Relaxed crystal structures

Li5CuO2S (P4/mmm), relaxed in r2SCAN:
{"group": "P4/mmm", "cell": {"a": 3.814, "c": 7.65}, "sites": [["Li", "1a", 0, 0, 0], ["Li", "4i", 0, 0.5, 0.222], ["Cu", "1b", 0, 0, 0.5], ["O", "2g", 0, 0, 0.2648], ["S", "1c", 0.5, 0.5, 0]]}

Li2O (P-62m), relaxed in r2SCAN:
{"group": "P-62m", "cell": {"a": 5.074, "c": 3.017}, "sites": [["O", "1b", 0, 0, 0.5], ["O", "2c", "1/3", "2/3", 0], ["Li", "3f", 0.2626, 0, 0], ["Li", "3g", 0.5897, 0, 0.5]]}

Li2O (P4/nmm), relaxed in r2SCAN:
{"group": "P4/nmm", "origin": 1, "cell": {"a": 3.19, "c": 9.399}, "sites": [["Li", "2a", 0, 0, 0], ["Li", "4f", 0, 0, 0.2427], ["Li", "2c", 0, 0.5, 0.4427], ["O", "2c", 0, 0.5, 0.122], ["O", "2c", 0, 0.5, 0.6393]]}
